Relaxed structures from a DFT study of an O vacancy near the interface of amorphous Al2O3 on bixbyite In2O3(001)

They can include metastable forms and reference structures, such as a clean host or a free molecule. Learned potentials proposed many of the starting structures, and made any amorphous part.

A reaction's end (Al44HIn48O137, charge +1), relaxed in r2SCAN:
230
Lattice="10.1571 0 0 0 10.1571 0 0 0 26.5713" pbc="T T T"
O 6.504 4.038 0.115
O 1.968 4.533 0.255
O 3.882 9.475 0.34
In 2.677 7.776 0.939
In 7.879 2.7 1.107
In 0.089 4.968 1.065
In 7.6 7.76 1.128
In 0.212 9.838 1.053
In 5.291 0.58 1.239
In 2.707 2.8 1.218
In 5.342 5.437 1.238
O 9.314 1.248 2.085
O 1.195 6.447 2.129
O 6.309 9.104 2.122
O 4.2 4.043 2.22
O 4.003 6.798 2.321
O 1.716 9.175 2.4
O 3.658 1.348 2.534
O 8.738 4.145 2.471
O 6.784 6.348 2.511
O 9.068 8.668 2.456
O 6.501 1.751 2.616
O 1.368 3.641 2.666
In 7.822 0.13 3.308
In 2.649 5.255 3.297
In 0.471 7.77 3.632
In 5.508 7.771 3.648
In 4.909 2.687 3.749
In 9.968 2.687 3.664
In 2.65 0.168 3.971
In 7.78 5.237 4.04
O 3.992 8.737 4.742
O 1.334 1.715 4.822
O 6.427 3.695 4.818
O 9.092 6.824 4.792
O 6.779 9.206 4.841
O 8.729 1.282 4.86
O 3.642 4.152 4.896
O 1.717 6.364 4.868
O 9.192 4.043 5.249
O 6.304 6.453 5.225
O 1.234 9.123 5.195
O 4.081 1.35 5.268
In 0.136 0.508 6.203
In 2.666 2.72 6.206
In 7.76 2.711 6.208
In 5.202 4.916 6.22
In 0.141 5.599 6.198
In 2.654 7.791 6.189
In 7.737 7.794 6.189
In 5.213 9.98 6.181
O 6.316 1.379 7.169
O 1.242 4.061 7.196
O 4.076 6.453 7.182
O 9.165 9.136 7.165
O 8.713 6.374 7.545
O 3.617 9.223 7.525
O 1.691 1.3 7.573
O 9.089 1.749 7.637
O 6.778 4.136 7.553
O 1.319 6.834 7.632
O 6.392 8.77 7.609
O 4 3.681 7.665
In 7.729 0.187 8.372
In 2.654 5.258 8.405
In 0.47 2.72 8.745
In 5.548 2.718 8.749
In 4.831 7.815 8.714
In 9.928 7.795 8.732
In 2.651 0.177 9.079
In 7.745 5.264 9.073
O 6.378 6.842 9.799
O 6.764 1.293 9.938
O 3.99 1.749 9.909
O 9.093 3.681 9.893
O 3.59 6.404 9.945
O 1.299 8.767 9.877
O 8.699 9.24 9.913
O 1.683 4.15 9.972
O 1.219 1.376 10.345
O 6.346 4.083 10.305
O 9.157 6.455 10.334
O 4.059 9.163 10.304
In 5.187 5.626 11.219
In 7.681 7.849 11.211
In 5.163 0.548 11.293
In 2.644 2.698 11.304
In 7.748 2.722 11.26
In 0.119 4.902 11.288
In 2.65 7.836 11.283
In 0.095 9.996 11.277
O 4.094 4.054 12.138
O 6.249 9.171 12.23
O 9.138 1.366 12.346
O 1.205 6.433 12.35
O 6.726 6.447 12.53
O 6.398 1.848 12.649
O 9.055 8.772 12.63
O 1.326 3.652 12.745
O 8.742 4.111 12.711
O 3.992 6.888 12.675
O 1.648 9.2 12.656
O 3.583 1.3 12.816
In 7.647 0.134 13.427
In 2.715 5.279 13.38
In 4.849 2.724 13.8
In 0.365 7.76 13.782
In 10.002 2.648 13.851
In 5.473 7.773 13.902
In 7.754 5.411 13.997
In 2.55 0.059 14.276
O 3.793 4.196 14.79
O 8.898 6.933 14.865
O 6.968 8.935 14.88
O 4.172 9.073 14.988
O 1.054 1.413 15.083
O 8.672 1.107 15.197
O 5.786 1.334 15.216
O 6.069 5.986 15.186
O 2.202 6.29 15.252
O 1.104 8.894 15.434
O 9.417 4.08 15.47
H 8.46 3.882 15.644
Al 7.259 1.988 15.837
Al 8.01 8.066 15.951
Al 4.782 0.162 16.093
Al 10.147 0.163 16.109
O 3.335 1.159 16.257
Al 6.15 4.614 16.264
Al 3.121 4.929 16.282
O 1.64 3.883 16.425
Al 1.928 2.095 16.748
Al 1.726 7.312 16.664
Al 0.158 4.784 16.873
O 9.145 9.041 16.928
O 4.694 4.055 17.101
O 0.162 6.516 17.206
O 7.051 7.541 17.318
O 7.567 4.831 17.415
O 0.636 1.079 17.538
O 7.37 2.014 17.596
O 2.9 6.113 17.64
O 5.617 9.891 17.557
O 1.494 8.515 18.011
O 9.827 3.923 18.397
Al 7.609 6.299 18.408
Al 9.899 8.124 18.374
O 2.48 2.772 18.475
Al 8.059 3.414 18.492
Al 4.208 3.19 18.564
Al 5.877 8.279 18.56
Al 6.531 0.789 18.735
O 4.167 8.008 18.969
Al 0.774 0.685 19.282
O 5.03 1.789 19.369
Al 1.157 3.545 19.439
Al 3.428 6.236 19.398
O 6.214 6.572 19.382
O 8.918 6.943 19.441
Al 2.619 8.712 19.359
O 4.316 4.562 19.648
O 6.854 9.378 19.582
O 9.763 9.517 19.613
O 6.942 3.894 19.728
O 2.476 0.264 19.759
O 7.734 1.435 20.046
O 0.325 2.155 20.198
O 1.932 4.842 20.317
O 2.122 7.299 20.273
Al 5.961 5.307 20.604
Al 8.258 9.82 20.67
Al 3.951 1.008 20.777
Al 6.51 2.558 20.934
O 4.316 6.276 21.202
Al 8.59 6.777 21.259
Al 3.698 4.242 21.421
O 3.113 2.476 21.501
Al 9.297 2.254 21.603
Al 1.688 6.168 21.648
O 5.555 1.216 21.733
O 7.332 5.669 21.726
O 5.463 3.94 21.788
O 7.915 8.362 21.795
O 3.754 9.495 21.764
O 9.188 0.522 22.027
O 10.076 6.111 21.995
O 7.786 2.944 22.111
Al 4.018 7.724 22.2
O 0.185 3.395 22.508
O 2.548 4.675 22.739
Al 1.863 2.856 22.837
O 2.419 7.361 22.849
O 1.51 0.974 22.938
Al 6.954 4.23 23.093
Al 2.949 10.15 23.198
Al 6.966 8.293 23.346
Al 0.03 0.07 23.41
Al 9.97 4.958 23.406
Al 5.747 1.183 23.483
O 5.242 7.745 23.489
O 0.126 8.563 23.946
O 6.922 10.022 23.976
O 4.122 0.922 24.116
O 6.179 2.732 24.16
O 8.447 4.666 24.169
O 6.137 5.395 24.16
O 7.969 7.367 24.432
Al 1.769 7.706 24.534
O 1.686 3.143 24.611
O 0.87 5.879 24.554
O 2.504 9.355 24.653
O 9.511 1.058 24.778
Al 4.849 6.364 24.888
Al 2.355 4.876 25.136
O 4.138 4.595 25.333
Al 7.501 5.789 25.265
Al 7.942 0.358 25.373
O 3.151 6.814 25.429
Al 9.464 7.768 25.392
Al 0.484 2.255 25.576
Al 5.291 3.271 25.578
Al 3.239 0.477 25.747
O 6.037 6.744 26.282
O 0.891 8.075 26.317
O 8.624 9.15 26.299
O 4.234 2.012 26.426
O 1.605 1.172 26.528
O 6.953 1.18 26.51
O 8.803 6.341 26.541
O 9.601 3.23 26.553

A reaction's end (Al44HIn48O137, charge +1), relaxed in r2SCAN:
230
Lattice="10.1571 0 0 0 10.1571 0 0 0 26.5713" pbc="T T T"
O 6.498 4.044 0.115
O 1.969 4.529 0.27
O 3.884 9.483 0.342
In 2.681 7.782 0.944
In 7.88 2.706 1.108
In 0.087 4.972 1.075
In 7.603 7.766 1.133
In 0.214 9.844 1.057
In 5.294 0.585 1.24
In 2.708 2.797 1.231
In 5.348 5.444 1.249
O 9.316 1.254 2.086
O 1.199 6.45 2.132
O 6.311 9.109 2.126
O 4.203 4.045 2.223
O 4.007 6.803 2.328
O 1.719 9.18 2.403
O 3.663 1.348 2.539
O 8.739 4.147 2.474
O 6.792 6.352 2.517
O 9.073 8.672 2.459
O 6.505 1.755 2.617
O 1.371 3.644 2.676
In 7.825 0.134 3.311
In 2.654 5.258 3.302
In 0.477 7.774 3.637
In 9.972 2.687 3.67
In 5.514 7.774 3.656
In 4.915 2.688 3.753
In 2.658 0.167 3.978
In 7.787 5.238 4.048
O 3.999 8.738 4.749
O 1.341 1.714 4.824
O 6.436 3.693 4.822
O 9.101 6.824 4.794
O 6.785 9.207 4.847
O 8.734 1.282 4.862
O 3.65 4.152 4.9
O 1.725 6.366 4.872
O 6.312 6.453 5.23
O 1.242 9.121 5.2
O 4.092 1.349 5.273
O 9.199 4.043 5.253
In 0.144 0.506 6.206
In 2.675 2.718 6.209
In 7.766 2.708 6.214
In 5.211 4.914 6.225
In 0.15 5.6 6.203
In 2.664 7.79 6.197
In 7.747 7.793 6.194
In 5.221 9.978 6.192
O 6.324 1.376 7.183
O 1.255 4.062 7.195
O 4.09 6.452 7.189
O 9.174 9.134 7.169
O 8.724 6.374 7.546
O 3.631 9.217 7.533
O 1.702 1.296 7.574
O 9.097 1.742 7.635
O 6.786 4.135 7.556
O 1.332 6.832 7.639
O 6.403 8.765 7.619
O 4.01 3.678 7.668
In 7.739 0.184 8.384
In 2.671 5.257 8.412
In 0.478 2.72 8.737
In 4.85 7.806 8.727
In 9.943 7.799 8.737
In 5.556 2.718 8.758
In 2.662 0.172 9.082
In 7.758 5.261 9.074
O 6.399 6.838 9.822
O 3.999 1.744 9.916
O 9.1 3.677 9.872
O 1.314 8.771 9.883
O 8.713 9.241 9.921
O 6.775 1.292 9.956
O 1.694 4.147 9.969
O 3.619 6.389 9.959
O 1.224 1.378 10.339
O 6.353 4.079 10.304
O 9.18 6.456 10.324
O 4.077 9.157 10.307
In 7.711 7.831 11.229
In 5.177 0.543 11.297
In 2.643 2.696 11.301
In 7.76 2.727 11.27
In 0.128 4.897 11.276
In 5.23 5.618 11.256
In 2.671 7.827 11.28
In 0.106 10.014 11.284
O 4.105 4.038 12.148
O 6.273 9.17 12.229
O 1.223 6.434 12.338
O 9.154 1.389 12.38
O 8.732 4.133 12.643
O 6.795 6.425 12.578
O 9.078 8.786 12.626
O 1.669 9.195 12.65
O 6.401 1.869 12.683
O 1.336 3.657 12.744
O 4.022 6.875 12.683
O 3.571 1.272 12.801
In 7.672 0.136 13.416
In 2.724 5.273 13.372
In 4.79 2.685 13.798
In 0.402 7.775 13.768
In 9.987 2.73 13.909
In 5.521 7.753 13.894
In 7.93 5.411 14.078
In 2.546 0.043 14.284
O 3.799 4.192 14.802
O 8.933 7.034 14.869
O 6.959 8.966 14.894
O 4.193 9.065 14.964
O 1.039 1.4 15.073
O 6.145 5.929 15.149
O 8.67 1.076 15.219
O 5.78 1.36 15.239
O 2.171 6.273 15.24
O 9.217 4.122 15.345
H 6.806 3.489 15.368
O 1.101 8.892 15.444
Al 7.285 1.915 15.877
Al 8.011 8.104 15.963
Al 4.784 0.152 16.079
Al 10.151 0.152 16.107
O 3.325 1.15 16.231
Al 3.037 4.895 16.272
O 1.553 3.852 16.36
Al 6.084 4.709 16.361
Al 1.901 2.083 16.716
Al 0.003 4.738 16.716
Al 1.666 7.257 16.673
O 9.133 9.06 16.956
O 4.652 4.053 17.113
O 0.096 6.469 17.174
O 7.036 7.537 17.307
O 7.511 4.84 17.433
O 0.636 1.063 17.537
O 7.33 2.029 17.607
O 2.843 6.071 17.636
O 5.607 9.887 17.554
O 1.469 8.469 18.017
O 9.777 3.908 18.323
O 2.448 2.79 18.433
Al 7.623 6.314 18.41
Al 9.88 8.14 18.389
Al 8.032 3.427 18.483
Al 4.173 3.178 18.571
Al 5.856 8.266 18.562
Al 6.503 0.784 18.746
O 4.143 7.976 18.943
Al 0.766 0.705 19.286
Al 2.611 8.706 19.346
O 4.999 1.776 19.364
Al 1.109 3.587 19.362
Al 3.339 6.189 19.401
O 6.224 6.574 19.383
O 8.919 6.956 19.453
O 6.835 9.369 19.584
O 9.755 9.534 19.62
O 2.466 0.261 19.748
O 6.928 3.889 19.737
O 4.295 4.546 19.657
O 7.71 1.427 20.049
O 0.311 2.193 20.176
O 1.89 4.89 20.239
O 2.116 7.324 20.302
Al 5.954 5.315 20.603
Al 8.244 9.826 20.672
Al 3.941 1.003 20.779
Al 6.51 2.561 20.945
O 4.308 6.264 21.203
Al 8.584 6.785 21.272
Al 3.717 4.235 21.431
O 3.113 2.478 21.499
Al 9.298 2.266 21.598
O 5.548 1.221 21.736
O 7.325 5.674 21.729
Al 1.676 6.166 21.651
O 5.467 3.942 21.798
O 7.907 8.371 21.801
O 3.748 9.497 21.764
O 9.189 0.533 22.021
O 10.067 6.114 22.006
O 7.787 2.948 22.115
Al 4.006 7.719 22.193
O 0.176 3.397 22.514
O 2.517 4.679 22.683
Al 1.855 2.861 22.826
O 1.509 0.978 22.936
O 2.417 7.355 22.863
Al 6.955 4.237 23.097
Al 2.947 10.151 23.201
Al 0.026 0.077 23.407
Al 9.97 4.958 23.415
Al 6.956 8.298 23.351
Al 5.744 1.188 23.486
O 5.232 7.747 23.486
O 0.122 8.57 23.948
O 6.918 10.028 23.979
O 4.119 0.926 24.118
O 6.178 2.736 24.162
O 8.445 4.673 24.175
O 6.136 5.402 24.164
O 7.963 7.375 24.436
Al 1.768 7.71 24.543
O 1.686 3.157 24.604
O 0.874 5.877 24.561
O 2.502 9.36 24.657
O 9.511 1.066 24.777
Al 4.845 6.369 24.889
Al 2.346 4.882 25.161
O 4.126 4.597 25.306
Al 7.498 5.797 25.27
Al 7.942 0.366 25.373
O 3.148 6.82 25.447
Al 9.459 7.779 25.395
Al 0.486 2.264 25.573
Al 5.284 3.28 25.576
Al 3.239 0.484 25.749
O 6.033 6.747 26.286
O 0.888 8.08 26.32
O 8.623 9.159 26.302
O 4.233 2.02 26.428
O 1.605 1.18 26.527
O 6.954 1.188 26.511
O 8.802 6.349 26.544
O 9.603 3.238 26.552

A reaction's end (Al44HIn48O137, charge +1), relaxed in r2SCAN:
230
Lattice="10.1571 0 0 0 10.1571 0 0 0 26.5713" pbc="T T T"
O 6.494 4.034 0.113
O 1.956 4.518 0.243
O 3.877 9.478 0.329
In 2.677 7.773 0.932
In 0.212 9.836 1.049
In 7.873 2.697 1.106
In 0.084 4.963 1.064
In 7.597 7.755 1.126
In 5.288 0.576 1.231
In 2.706 2.792 1.214
In 5.342 5.432 1.242
O 9.311 1.241 2.083
O 1.196 6.437 2.128
O 6.303 9.097 2.122
O 4.197 4.035 2.222
O 3.999 6.793 2.321
O 1.714 9.167 2.4
O 3.656 1.338 2.532
O 8.737 4.135 2.474
O 6.786 6.34 2.515
O 9.068 8.659 2.456
O 6.499 1.742 2.616
O 1.368 3.631 2.665
In 7.818 0.118 3.306
In 2.648 5.245 3.298
In 0.47 7.758 3.633
In 5.508 7.758 3.65
In 4.906 2.672 3.749
In 9.97 2.672 3.663
In 2.654 0.151 3.972
In 7.78 5.22 4.045
O 1.335 1.699 4.824
O 6.428 3.676 4.824
O 9.096 6.804 4.793
O 3.992 8.716 4.752
O 6.781 9.186 4.845
O 8.732 1.263 4.857
O 3.641 4.135 4.901
O 1.717 6.346 4.876
O 6.3 6.432 5.229
O 1.239 9.104 5.199
O 4.082 1.329 5.271
O 9.194 4.023 5.254
In 0.139 0.487 6.2
In 2.667 2.7 6.209
In 7.762 2.685 6.209
In 5.201 4.893 6.224
In 0.143 5.577 6.207
In 2.655 7.769 6.2
In 7.739 7.769 6.19
In 5.213 9.954 6.189
O 6.322 1.349 7.164
O 1.247 4.04 7.215
O 4.077 6.424 7.202
O 9.174 9.108 7.17
O 8.711 6.349 7.544
O 3.626 9.193 7.541
O 1.699 1.273 7.58
O 9.098 1.717 7.631
O 6.773 4.108 7.561
O 6.396 8.735 7.62
O 3.999 3.653 7.672
O 1.325 6.808 7.651
In 7.747 0.149 8.372
In 2.661 5.229 8.429
In 0.477 2.685 8.748
In 5.548 2.687 8.746
In 4.845 7.769 8.729
In 9.929 7.773 8.742
In 2.653 0.151 9.089
In 7.737 5.235 9.073
O 6.383 6.798 9.834
O 6.786 1.271 9.904
O 3.996 1.725 9.936
O 9.092 3.653 9.86
O 1.307 8.746 9.893
O 8.701 9.204 9.941
O 1.696 4.109 10.005
O 3.611 6.348 9.989
O 6.324 4.036 10.331
O 9.163 6.424 10.31
O 4.064 9.119 10.303
O 1.222 1.345 10.365
In 5.22 0.475 11.231
In 2.63 2.664 11.342
In 7.78 2.693 11.251
In 0.108 4.881 11.28
In 5.214 5.584 11.28
In 2.651 7.811 11.295
In 7.711 7.765 11.254
In 0.102 9.958 11.309
O 6.272 9.102 12.217
O 4.077 4.027 12.292
O 1.203 6.419 12.303
O 9.154 1.346 12.365
O 6.437 1.716 12.573
O 8.748 4.165 12.637
O 6.75 6.364 12.595
O 3.978 6.863 12.722
O 9.079 8.702 12.659
O 1.651 9.159 12.702
O 3.586 1.266 12.796
O 1.324 3.643 12.816
In 7.684 0.078 13.439
In 2.676 5.28 13.352
In 4.922 2.565 13.732
In 0.366 7.685 13.827
In 9.895 2.691 13.899
In 5.484 7.801 13.897
In 7.72 5.29 14.145
In 2.531 0.093 14.285
H 5.957 3.888 14.427
O 7.003 8.884 14.87
O 4.231 9.206 14.949
O 8.909 6.818 14.975
O 1.049 1.481 15.073
O 1.819 6.47 15.149
O 8.738 0.859 15.213
O 8.35 3.478 15.206
O 3.537 4.432 15.151
O 5.975 6.117 15.201
O 5.994 1.431 15.252
O 1.087 8.959 15.475
Al 5.181 4.71 15.75
Al 7.55 2.018 15.853
Al 8.013 8.043 15.989
Al 10.129 0.144 16.149
Al 4.859 0.302 16.056
O 3.374 1.318 16.117
Al 2.329 5.12 16.217
O 0.986 3.988 16.294
Al 1.858 2.154 16.652
Al 1.572 7.53 16.658
O 9.142 9.017 16.989
O 5.254 3.73 17.112
Al 9.832 4.931 17.161
O 0.134 6.622 17.333
O 7.015 7.561 17.332
O 8.054 4.941 17.436
O 0.667 1.099 17.534
O 7.523 1.998 17.608
O 2.769 6.153 17.551
O 5.597 9.954 17.551
O 1.458 8.632 18.07
O 2.518 2.99 18.214
Al 7.576 6.315 18.418
Al 4.322 3.222 18.452
Al 8.067 3.442 18.512
Al 9.858 8.149 18.465
Al 5.859 8.313 18.547
O 9.853 3.885 18.622
Al 6.569 0.834 18.705
O 4.137 7.974 18.899
Al 0.798 0.651 19.267
Al 3.352 6.22 19.343
O 5.056 1.828 19.376
Al 1.231 3.512 19.445
O 6.2 6.615 19.397
Al 2.646 8.737 19.375
O 4.316 4.608 19.541
O 8.865 6.987 19.492
O 6.839 9.424 19.574
O 2.536 0.307 19.712
O 6.915 3.946 19.689
O 9.748 9.544 19.663
O 7.759 1.479 20.067
O 0.444 2.099 20.229
O 2.09 7.317 20.249
O 1.987 4.867 20.277
Al 5.935 5.332 20.578
Al 8.231 9.843 20.694
Al 3.974 1.039 20.756
Al 6.484 2.594 20.908
O 4.276 6.269 21.183
Al 8.558 6.791 21.281
O 3.094 2.504 21.438
Al 3.67 4.278 21.361
Al 9.274 2.261 21.54
Al 1.678 6.183 21.64
O 5.554 1.232 21.729
O 5.426 3.955 21.741
O 7.291 5.688 21.736
O 3.75 9.487 21.735
O 7.883 8.382 21.809
O 9.159 0.546 22.044
O 10.065 6.119 21.984
O 7.772 2.984 22.078
Al 4.013 7.716 22.193
O 0.167 3.4 22.464
O 2.519 4.683 22.703
Al 1.843 2.86 22.798
O 2.408 7.374 22.838
O 1.512 0.976 22.92
Al 6.949 4.253 23.072
Al 2.947 10.145 23.177
Al 0.023 0.087 23.402
Al 9.97 4.952 23.388
Al 6.946 8.303 23.357
Al 5.745 1.195 23.475
O 5.226 7.741 23.488
O 0.117 8.576 23.942
O 6.905 10.029 23.985
O 4.115 0.926 24.095
O 6.173 2.745 24.144
O 8.444 4.677 24.156
O 6.129 5.394 24.165
O 7.957 7.374 24.434
O 0.863 5.886 24.543
Al 1.761 7.712 24.527
O 1.658 3.154 24.579
O 2.503 9.358 24.639
O 9.508 1.061 24.782
Al 4.839 6.361 24.89
Al 2.338 4.873 25.125
O 4.12 4.594 25.314
Al 7.499 5.79 25.259
Al 7.939 0.36 25.372
O 3.141 6.818 25.428
Al 9.458 7.773 25.386
Al 0.478 2.263 25.569
Al 5.284 3.28 25.564
Al 3.236 0.48 25.73
O 6.028 6.741 26.285
O 0.887 8.08 26.314
O 8.618 9.15 26.3
O 4.232 2.013 26.414
O 1.604 1.179 26.517
O 6.949 1.181 26.509
O 8.8 6.341 26.538
O 9.592 3.231 26.551

A reaction's end (Al44HIn48O137, charge +1), relaxed in r2SCAN:
230
Lattice="10.1571 0 0 0 10.1571 0 0 0 26.5713" pbc="T T T"
O 6.508 4.065 0.102
O 1.967 4.52 0.264
O 3.888 9.496 0.32
In 2.688 7.794 0.941
In 7.885 2.718 1.107
In 0.093 4.978 1.078
In 7.609 7.776 1.137
In 0.221 9.854 1.056
In 5.298 0.592 1.231
In 2.716 2.797 1.231
In 5.355 5.453 1.252
O 9.321 1.262 2.077
O 1.21 6.456 2.124
O 6.313 9.116 2.121
O 4.213 4.047 2.218
O 4.013 6.809 2.324
O 1.728 9.185 2.396
O 3.672 1.349 2.531
O 8.747 4.151 2.471
O 6.802 6.356 2.516
O 9.083 8.679 2.456
O 6.512 1.76 2.609
O 1.378 3.648 2.673
In 7.83 0.138 3.31
In 2.664 5.259 3.303
In 0.484 7.772 3.636
In 9.984 2.685 3.67
In 5.525 7.773 3.657
In 4.924 2.688 3.753
In 2.671 0.164 3.977
In 7.794 5.234 4.05
O 4.007 8.731 4.745
O 1.355 1.71 4.821
O 6.448 3.689 4.821
O 9.111 6.816 4.789
O 6.799 9.197 4.839
O 8.751 1.276 4.855
O 3.66 4.147 4.895
O 1.731 6.361 4.869
O 9.212 4.036 5.249
O 6.319 6.444 5.228
O 1.256 9.116 5.194
O 4.101 1.343 5.264
In 0.161 0.499 6.205
In 2.689 2.711 6.21
In 7.784 2.699 6.213
In 5.221 4.904 6.228
In 0.162 5.588 6.207
In 2.672 7.781 6.199
In 7.759 7.779 6.193
In 5.233 9.97 6.186
O 6.346 1.363 7.151
O 1.267 4.048 7.202
O 4.091 6.437 7.185
O 9.195 9.116 7.161
O 8.732 6.355 7.543
O 3.644 9.208 7.528
O 1.724 1.281 7.572
O 9.125 1.732 7.632
O 6.798 4.119 7.557
O 1.341 6.817 7.64
O 6.415 8.751 7.605
O 4.024 3.666 7.666
In 7.768 0.156 8.363
In 2.676 5.238 8.424
In 5.575 2.695 8.75
In 4.86 7.79 8.715
In 9.95 7.774 8.744
In 0.515 2.692 8.751
In 2.683 0.164 9.088
In 7.761 5.236 9.078
O 6.402 6.806 9.793
O 6.807 1.265 9.89
O 4.026 1.729 9.913
O 9.127 3.653 9.874
O 1.328 8.754 9.879
O 8.728 9.208 9.925
O 1.71 4.116 9.992
O 3.623 6.385 9.955
O 6.371 4.032 10.333
O 9.177 6.414 10.319
O 4.087 9.132 10.3
O 1.264 1.353 10.363
In 7.84 2.655 11.231
In 5.214 5.602 11.231
In 7.72 7.784 11.229
In 5.228 0.491 11.258
In 2.683 2.672 11.341
In 0.126 4.863 11.298
In 2.669 7.817 11.284
In 0.134 9.965 11.3
O 4.045 4.107 12.181
O 6.295 9.102 12.216
O 1.219 6.418 12.274
O 9.224 1.336 12.38
O 6.536 1.674 12.544
O 6.739 6.381 12.53
O 9.095 8.713 12.635
O 8.769 4.083 12.717
O 3.97 6.89 12.73
O 1.68 9.17 12.685
O 3.737 1.356 12.805
O 1.342 3.634 12.806
In 2.688 5.282 13.352
In 7.711 0.07 13.458
In 5.194 2.766 13.684
In 0.347 7.654 13.785
In 9.993 2.652 13.927
In 5.507 7.804 13.867
In 7.604 5.228 14.056
In 2.636 0.108 14.197
O 8.82 6.772 14.841
O 7.023 8.873 14.888
O 4.284 9.235 14.902
O 1.148 1.363 15.049
O 1.664 6.349 15.134
O 8.832 0.922 15.197
O 3.448 4.437 15.182
O 5.93 6.072 15.162
O 6.133 1.391 15.261
O 8.576 3.58 15.506
O 1.044 8.847 15.467
Al 5.128 4.614 15.588
Al 7.637 2.023 15.895
Al 4.925 0.31 16.018
Al 8.023 7.958 15.958
Al 0.032 0.085 16.111
O 3.47 1.332 16.198
O 0.977 3.789 16.225
Al 2.205 5.035 16.224
Al 1.912 2.097 16.625
Al 1.306 7.352 16.643
Al 9.558 4.602 16.831
O 9.12 8.999 16.962
O 5.347 3.881 17.129
O 9.982 6.357 17.181
H 6.796 4.495 17.341
O 7.054 7.515 17.349
O 0.709 1.039 17.522
O 5.578 9.883 17.54
O 7.474 1.944 17.626
O 7.747 4.798 17.572
O 2.551 6.068 17.58
O 1.32 8.447 18.075
O 2.518 3.011 18.183
Al 4.329 3.24 18.406
O 9.747 3.794 18.481
Al 7.656 6.331 18.48
Al 9.743 8.241 18.498
Al 5.844 8.27 18.536
Al 6.482 0.802 18.67
Al 8.094 3.137 18.802
O 4.1 7.892 18.826
Al 0.795 0.698 19.277
O 5.014 1.808 19.331
Al 1.17 3.576 19.323
Al 3.24 6.16 19.309
Al 2.602 8.677 19.288
O 6.26 6.646 19.446
O 4.291 4.603 19.535
O 8.911 7.021 19.548
O 6.82 9.455 19.591
O 2.506 0.248 19.676
O 9.702 9.626 19.661
O 6.874 3.934 19.751
O 7.782 1.59 20.015
O 0.425 2.171 20.21
O 1.927 4.888 20.219
O 2.113 7.326 20.292
Al 5.923 5.361 20.608
Al 3.96 1.017 20.734
Al 8.208 9.866 20.714
Al 6.46 2.628 20.968
O 4.286 6.254 21.199
Al 3.675 4.267 21.344
Al 8.562 6.81 21.337
O 3.107 2.486 21.438
Al 9.304 2.291 21.604
O 5.574 1.228 21.712
Al 1.677 6.181 21.655
O 3.757 9.506 21.735
O 5.414 3.966 21.775
O 7.299 5.692 21.761
O 7.876 8.406 21.826
O 9.145 0.57 22.045
O 10.065 6.124 22.018
O 7.781 2.991 22.107
Al 4 7.718 22.177
O 0.174 3.41 22.515
O 2.502 4.683 22.647
Al 1.862 2.872 22.799
O 1.502 0.983 22.901
O 2.41 7.375 22.857
Al 6.958 4.274 23.1
Al 2.944 0.001 23.171
Al 0.022 0.093 23.407
Al 9.978 4.965 23.425
Al 6.931 8.32 23.376
Al 5.739 1.207 23.475
O 5.215 7.759 23.485
O 0.114 8.583 23.939
O 6.903 10.049 23.989
O 4.109 0.948 24.085
O 6.171 2.759 24.143
O 8.447 4.694 24.18
O 6.133 5.417 24.175
O 7.954 7.39 24.439
Al 1.768 7.727 24.544
O 1.692 3.162 24.584
O 0.886 5.884 24.561
O 2.497 9.381 24.637
O 9.515 1.081 24.776
Al 4.839 6.383 24.894
Al 2.346 4.885 25.162
O 4.123 4.612 25.302
Al 7.495 5.806 25.285
Al 7.943 0.386 25.375
Al 9.454 7.798 25.394
O 3.147 6.839 25.45
Al 0.494 2.28 25.57
Al 5.288 3.299 25.566
Al 3.241 0.5 25.73
O 6.03 6.763 26.29
O 0.889 8.097 26.309
O 8.621 9.177 26.301
O 4.239 2.031 26.41
O 1.611 1.193 26.518
O 6.953 1.212 26.503
O 9.604 3.252 26.543
O 8.806 6.364 26.544
